Relaxed structures: CaNb on amorphous HfO2

The learned potential PET-MAD made the oxide and the electrode by melting and quenching. DFT then relaxed the atoms toward forces of 0.1 eV/Å.

A periodic stack of oxide and electrode (Ca20Hf42Nb20O84), relaxed in r2SCAN:
166
Lattice="10.5 0 0 0 10.5 0 0 0 25.368" pbc="T T T"
O 6.097 5.08 0.024
Hf 2.425 2.2 0.09
O 3.514 3.943 0.183
O 1.467 6.193 0.237
Hf 5.276 0.054 0.554
Hf 6.487 3.04 0.623
Hf 5.689 7.149 0.759
O 1.327 8.693 0.76
O 4.134 8.842 0.824
O 6.851 9.043 0.895
O 3.835 6.376 1.146
O 9.762 5.564 1.239
O 1.902 0.77 1.429
O 4.717 1.889 1.37
Hf 9.911 3.583 1.393
O 9.485 8.312 1.521
Hf 10.471 10.161 1.534
O 7.342 6.448 1.782
Hf 0.546 7.057 1.859
O 1.666 3.357 1.966
Hf 3.412 4.643 2.136
O 10.109 1.722 2.18
O 5.391 4.076 2.223
O 7.167 2.339 2.596
Hf 7.742 8.468 2.727
O 5.434 10.434 2.667
O 8.57 10.312 2.767
O 5.484 7.808 2.913
Hf 3.862 9.14 3.023
Hf 7.157 4.575 3.092
O 2.166 7.926 3.122
Hf 1.768 1.646 3.299
Hf 5.288 1.902 3.418
O 1.153 5.653 3.4
O 9.085 3.861 3.491
O 0.68 10.287 3.565
O 3.433 3.015 3.721
Hf 8.768 1.499 3.798
O 4.002 5.653 3.869
O 3.361 0.479 4.026
O 9.446 7.801 4.037
O 7.192 6.103 4.394
O 0.455 2.426 4.631
O 5.87 3.626 4.735
Hf 0.255 4.394 4.728
O 7.045 8.736 4.711
Hf 2.448 6.796 4.826
O 6.917 1.216 4.907
Hf 5.536 7.176 4.996
O 3.924 8.525 4.984
Hf 0.163 9.379 5.32
O 9.223 0.384 5.455
Hf 4.002 4.141 5.486
Hf 8.547 6.957 5.649
O 1.976 4.82 5.752
O 0.999 7.543 5.928
O 9.648 5.338 6.064
Hf 7.432 10.083 6.133
O 4.121 6.205 6.161
Hf 3.642 0.221 6.255
O 3.909 2.2 6.333
O 1.627 10.195 6.36
O 6.716 7.212 6.724
O 9.044 8.665 6.651
Ca 6.279 2.483 6.937
O 5.533 10.389 6.851
Ca 0.89 5.974 7.81
Ca 4.984 6.335 8.163
Ca 8.21 7.859 8.745
Ca 1.451 9.895 8.715
Ca 3.292 2.719 8.86
Ca 5.22 10.037 9.259
Nb 6.783 4.597 9.962
Ca 9.533 2.794 10.163
Nb 3.261 7.252 10.693
Nb 1.433 4.973 11.027
Nb 6.32 2.322 11.126
Nb 0.58 7.651 11.088
Nb 6.171 6.824 11.215
Nb 4.314 4.388 11.349
Nb 9.025 5.93 11.274
Ca 8.517 9.914 11.507
Nb 1.998 2.603 11.994
Nb 2.228 9.869 12.02
Nb 4.235 1.21 12.176
Nb 4.952 8.867 12.361
Nb 7.115 4.295 12.707
Nb 10.424 5.553 13.219
Nb 2.245 7.273 13.216
Nb 4.748 6.215 13.379
Nb 4.779 3.522 13.892
Nb 2.203 4.444 14.05
Ca 7.702 7.359 14.191
Ca 9.932 2.564 14.297
Ca 6.534 0.894 14.39
Nb 2.829 1.524 14.408
Nb 3.58 9.546 14.429
Ca 0.288 9.525 14.491
Ca 3.573 6.559 16.153
Ca 6.923 4.408 16.375
Ca 0.056 6.278 16.404
Ca 5.89 9.074 17.109
Ca 2.424 9.929 17.52
Ca 2.912 3.219 17.634
Ca 9.121 10.438 17.949
O 6.639 4.844 18.534
O 10.011 6.964 18.499
O 2.661 1.214 18.781
O 7.016 8.062 18.802
Hf 8.125 6.37 18.961
O 5.137 10.103 19.048
O 9.436 1.82 19.276
O 1.506 3.645 19.468
Hf 0.905 1.701 19.806
O 4.319 3.148 19.863
O 9.333 4.939 19.924
Hf 0.525 6.182 20.078
O 8.43 9.91 20.109
Hf 4.169 0.991 20.154
Hf 5.997 4.316 20.319
Hf 6.457 9.183 20.353
O 2.659 6.084 20.493
O 7.058 6.004 20.866
Hf 8.494 1.383 20.964
O 1.003 8.049 20.95
O 3.081 9.92 20.993
O 6.424 0.699 21.058
O 7.373 3.186 21.112
Hf 2.724 4.076 21.137
O 10.46 0.384 21.319
O 2.184 1.981 21.343
O 5.037 7.948 21.338
Hf 9.715 8.886 21.519
Hf 2.95 7.851 21.624
O 0.725 4.895 21.804
Hf 8.883 4.746 21.889
O 4.695 4.897 21.869
O 7.547 8.549 22.101
O 4.364 1.38 22.171
O 9.573 2.801 22.262
Hf 6.408 6.98 22.641
Hf 2.674 0.461 22.801
O 8.18 0.743 23.035
Hf 6.086 1.18 23.153
O 2.727 3.839 23.223
O 7.288 5.202 23.19
O 2.395 6.585 23.257
O 9.692 8.821 23.446
O 2.732 9.015 23.398
Hf 1.135 5.087 23.834
O 9.674 5.436 23.782
Hf 4.592 4.664 23.901
O 5.928 9.813 23.878
O 1.23 1.214 23.996
Hf 9.776 1.828 24.001
O 5.721 3.019 23.972
O 4.838 6.848 24.095
Hf 8.003 9.427 24.359
O 7.394 7.379 24.535
O 3.772 0.891 24.575
O 0.59 3.329 25.005
Hf 2.751 7.724 25.014
O 8.582 3.18 25.171
Hf 8.141 5.543 25.185
O 9.413 0.23 25.293
O 6.827 1.13 25.252

A periodic stack of oxide and electrode (Ca20Hf42Nb20O84), relaxed in r2SCAN:
166
Lattice="10.5 0 0 0 10.5 0 0 0 24.8302" pbc="T T T"
O 9.643 7.369 0.07
O 7.593 9.055 0.072
O 5.03 9.526 0.098
O 5.603 3.845 0.181
Hf 1.177 4.178 0.166
Hf 1.354 0.228 0.257
O 7.051 5.849 0.303
O 8.96 0.686 0.426
O 3.492 7.3 0.643
Hf 4.955 5.756 0.74
Hf 1.235 7.583 0.759
Hf 4.025 2.721 0.931
Hf 8.162 4.2 1.049
O 5.746 1.386 1.212
Hf 7.868 7.45 1.29
O 2.157 3.209 1.72
O 9.949 3.333 1.687
O 0.967 5.57 1.655
O 2.339 9.383 1.736
O 5.845 7.417 1.934
Hf 4.291 8.858 1.952
O 0.679 0.659 2.138
O 8.692 5.776 2.253
Hf 9.31 1.336 2.403
O 0.274 8.039 2.524
O 7.58 3.015 2.639
O 4.839 5.154 2.71
O 4.346 2.622 2.874
O 7.663 0.372 3.043
O 8.149 8.179 3.129
Hf 0.913 3.958 3.215
O 5.076 10.172 3.197
Hf 5.969 1.508 3.355
Hf 1.137 9.691 3.619
O 3.946 7.877 3.799
Hf 9.694 6.964 3.879
Hf 5.617 6.606 3.979
O 9.814 2.528 4.067
O 9.782 10.413 4.13
O 2.28 5.244 4.158
O 2.067 2.771 4.439
Hf 3.859 3.873 4.418
O 10.024 5.04 4.514
Hf 8.135 3.873 4.574
O 2.783 10.292 4.571
O 7.336 5.711 4.69
Hf 7.906 9.552 4.727
O 6.188 3.097 4.859
O 0.993 7.932 4.88
O 6.257 8.258 5.165
Hf 4.627 9.636 5.217
O 6.444 0.406 5.37
O 4.514 5.701 5.419
Hf 2.592 6.858 5.493
O 8.952 7.904 5.509
Hf 9.976 1.335 5.763
Hf 2.476 1.332 5.91
O 3.829 3.159 6.38
O 8.704 3.161 6.353
O 3.596 8.322 6.437
Hf 5.49 1.937 6.462
O 8.836 10.391 6.551
Ca 7.441 6.803 6.722
Ca 0.227 4.437 6.785
O 4.189 0.428 6.864
O 0.839 2.253 6.97
Ca 10.475 8.636 7.042
Ca 4.084 4.88 7.798
Nb 3.037 8.431 8.462
Ca 7.833 3.593 8.694
Nb 1.507 6.481 8.732
Ca 7.887 10.476 8.686
Nb 4.105 0.012 9.069
Ca 1.11 1.568 9.114
Ca 5.923 7.54 9.725
Nb 9.367 6.278 9.873
Ca 4.781 2.86 10.567
Nb 0.734 8.324 10.722
Nb 3.377 6.553 10.943
Nb 1.288 5.046 11.027
Nb 8.358 8.367 11.325
Nb 6.195 10.397 11.345
Nb 9.572 3.666 11.519
Nb 3.461 9.219 11.502
Nb 9.398 0.258 11.669
Nb 7.466 5.486 11.74
Nb 7.633 2.131 12.089
Ca 1.892 1.425 12.286
Nb 9.83 6.272 12.815
Nb 5.644 8.219 12.919
Nb 2.023 7.31 13.103
Nb 10.375 8.807 13.53
Ca 4.77 5 13.573
Nb 7.936 10.125 13.743
Nb 7.53 7.438 14.136
Ca 5.065 0.993 14.221
Ca 1.252 4.214 14.261
Ca 8.154 3.818 14.719
Ca 1.302 0.382 15.556
Ca 3.807 7.462 16.3
Ca 10.091 6.974 16.365
Ca 3.18 3.851 17.198
Ca 10.115 2.395 17.823
O 1.511 0.522 17.851
Ca 7.695 9.409 17.935
O 2.248 7.742 17.963
O 4.32 2.239 18.299
O 3.963 5.664 18.255
O 9.666 8.076 18.48
Hf 0.98 9.149 18.548
O 1.672 3.039 18.905
Hf 5.832 5.883 18.913
O 6.705 4.04 19.019
O 8.215 1.318 19.091
O 5.981 10.407 19.105
Hf 2.757 1.395 19.264
Hf 6.077 1.925 19.333
O 9.774 3.874 19.407
O 4.77 7.91 19.387
Hf 2.981 6.886 19.703
O 2.766 9.773 19.875
O 7.594 6.335 20.147
O 1.044 7.804 20.22
O 0.184 10.268 20.346
O 8.182 9.2 20.432
Hf 8.181 4.209 20.502
Hf 9.37 7.586 20.476
Hf 4.785 9.58 20.483
O 4.537 1.268 20.639
Hf 0.885 3.686 20.738
O 2.297 5.175 20.653
Hf 8.888 0.536 20.791
O 5 5.844 20.793
O 6.956 2.558 21.134
O 2.043 1.905 21.159
O 9.884 5.529 21.283
O 9.658 2.535 21.616
Hf 1.54 9.245 21.775
O 2.966 7.49 21.872
Hf 6.403 6.705 22.027
O 5.607 8.598 22.088
O 3.483 10.069 22.288
O 7.328 4.832 22.372
O 10.411 8.151 22.363
Hf 3.564 1.631 22.504
O 4.278 3.59 22.459
Hf 3.035 5.33 22.609
O 8.229 7.346 22.62
O 8.286 0.359 22.802
O 1.515 3.971 22.771
Hf 6.221 3.273 23.016
O 0.34 0.145 23.145
O 5.559 1.332 23.214
Hf 9.812 6.118 23.209
O 4.893 6.402 23.469
Hf 9.54 1.983 23.589
Hf 4.024 8.403 23.564
O 1.288 6.192 23.881
Hf 9.378 9.245 23.86
O 2.085 8.928 23.974
O 9.599 4.385 24.227
O 7.707 2.625 24.301
O 3.146 1.347 24.519
Hf 6.709 0.428 24.631
O 0.71 2.162 24.587
O 3.261 4.585 24.754

A periodic stack of oxide and electrode (Ca20Hf42Nb20O84), relaxed in r2SCAN:
166
Lattice="10.5 0 0 0 10.5 0 0 0 25.8434" pbc="T T T"
Hf 5.431 1.475 0.008
Hf 3.161 9.128 0.244
Hf 8.324 4.542 0.259
Hf 8.174 9.422 0.278
Hf 5.444 6.867 0.672
O 9.712 8.152 0.675
O 1.855 0.294 0.775
O 1.58 5.386 1.177
O 4.328 0.189 1.289
O 7.033 0.624 1.27
O 6.664 8.521 1.277
O 7.077 5.767 1.382
O 1.575 8.14 1.478
O 5.283 2.675 1.611
O 4.168 5.409 1.639
O 10.395 2.17 1.774
O 9.626 5.057 1.777
O 4.25 8.12 1.919
O 2.587 2.786 2.1
O 7.885 3.349 2.164
Hf 2.739 6.756 2.435
Hf 0.686 3.97 2.505
O 8.878 9.911 2.45
Hf 2.671 0.821 2.646
Hf 8.474 1.521 2.6
Hf 5.815 9.9 2.57
Hf 10.332 8.441 2.701
Hf 4.443 3.767 2.867
O 1.223 9.981 3.233
Hf 8.029 5.178 3.252
O 8.883 7.077 3.535
O 2.344 4.659 3.718
O 0.986 6.881 3.69
O 5.948 4.87 3.819
O 4.093 10.228 3.755
O 6.782 0.901 3.919
O 9.864 4.046 4.104
O 6.348 8.912 4.261
O 9.347 1.253 4.438
O 3.405 7.159 4.382
O 1.936 1.593 4.53
O 4.485 2.498 4.458
O 9.954 9.039 4.861
Hf 8.032 10.01 5.013
Hf 4.429 8.766 5.238
Hf 1.018 10.355 5.231
Hf 1.971 5.957 5.287
O 7.837 5.617 5.379
Hf 9.191 7.104 5.589
Hf 10.124 2.794 5.729
Hf 2.952 2.974 5.731
Hf 5.758 5.353 5.846
Hf 5.752 1.549 5.894
O 3.727 4.877 5.948
O 2.527 9.403 6.044
O 1.218 3.966 6.253
O 5.331 7.256 6.286
O 8.081 8.491 6.422
O 7.577 0.727 6.512
O 6.261 3.381 6.471
O 0.421 6.547 6.468
O 5.158 10.081 6.615
O 0.298 1.082 6.666
O 3.926 1.886 6.978
Ca 6.395 8.416 7.908
Ca 3.29 10.475 7.949
Ca 7.657 4.002 8.159
Ca 9.167 0.814 8.26
Ca 0.63 5.322 8.512
Ca 4.925 5.37 10.177
Nb 9.323 3.321 10.829
Ca 8.441 6.911 10.904
Ca 6.509 1.566 11.1
Ca 2.188 2.48 11.075
Ca 3.644 8.817 11.411
Ca 10.42 10.159 11.429
Nb 7.53 4.368 12.598
Nb 10.443 4.868 12.582
Nb 2.754 5.725 12.979
Nb 4.732 3.767 13.073
Nb 9.365 2.114 13.225
Nb 5.602 6.387 13.37
Nb 0.819 7.651 13.357
Ca 6.968 9.419 13.53
Nb 4.071 1.055 13.621
Nb 2.122 10.29 13.969
Nb 2.036 3.132 14.123
Nb 8.765 6.412 14.36
Nb 3.904 8.152 14.448
Nb 6.91 2.294 14.55
Nb 9.297 3.774 15.12
Nb 0.978 5.322 15.33
Nb 6.638 4.947 15.434
Ca 9.883 9.995 15.531
Nb 3.792 5.302 15.609
Nb 4.5 2.796 15.677
Nb 1.765 7.661 15.728
Ca 6.282 7.895 17.032
Ca 3.563 10.434 17.03
Ca 1.447 2.888 17.498
Ca 9.491 6.284 17.765
Ca 8.167 2.059 18.205
O 1.851 0.744 18.367
Ca 5.244 4.001 18.475
Ca 2.668 6.761 18.873
O 0.255 7.645 19.19
Hf 0.928 9.558 19.156
O 4.607 0.273 19.417
O 7.221 0.711 19.647
O 2.159 3.246 19.665
O 6.509 8.423 19.685
O 2.736 8.876 19.731
Hf 3.043 1.459 19.908
O 6.903 3.298 19.908
O 9.23 5.476 19.876
O 9.568 2.654 19.977
O 4.362 5.405 20.023
O 9.725 10.329 19.998
Hf 5.923 6.572 20.442
Hf 4.568 9.101 20.589
Hf 7.871 9.681 20.733
Hf 5.886 1.713 20.814
O 1.717 5.92 20.895
Hf 8.421 4.103 20.978
Hf 10.423 6.824 20.997
O 1.524 0.442 21.095
Hf 2.904 4.381 21.116
Hf 10.234 1.409 21.321
O 8.589 7.833 21.473
O 6.097 10.231 21.763
O 3.86 1.473 21.852
O 6.82 5.275 21.982
O 0.661 8.389 22.043
O 8.74 0.443 22.328
O 1.551 3.294 22.419
O 6.057 7.667 22.4
O 9.573 5.54 22.489
O 3.763 9.063 22.468
O 6.664 2.555 22.611
O 9.371 2.943 22.553
O 4.061 4.041 22.745
Hf 1.885 9.584 22.862
Hf 7.811 6.859 23.105
Hf 3.04 2.173 23.519
Hf 5.58 9.349 23.618
Hf 5.857 4.184 23.737
Hf 0.207 4.283 23.75
O 1.3 0.872 23.787
Hf 8.181 1.73 23.905
O 1.77 5.63 24.284
O 7.566 8.376 24.436
O 4.04 0.347 24.517
O 7.366 5.411 24.488
O 6.716 0.341 24.557
O 1.741 8.608 24.669
O 4.346 2.982 24.925
O 9.568 3.048 25.018
O 4.861 5.565 24.983
O 1.699 3.146 25.103
O 9.851 5.665 25.105
O 6.96 2.965 25.172
O 4.809 8.34 25.167
O 9.315 0.497 25.306
Hf 3.077 4.806 25.599
Hf 0.553 1.499 25.711
Hf 0.856 6.97 25.661
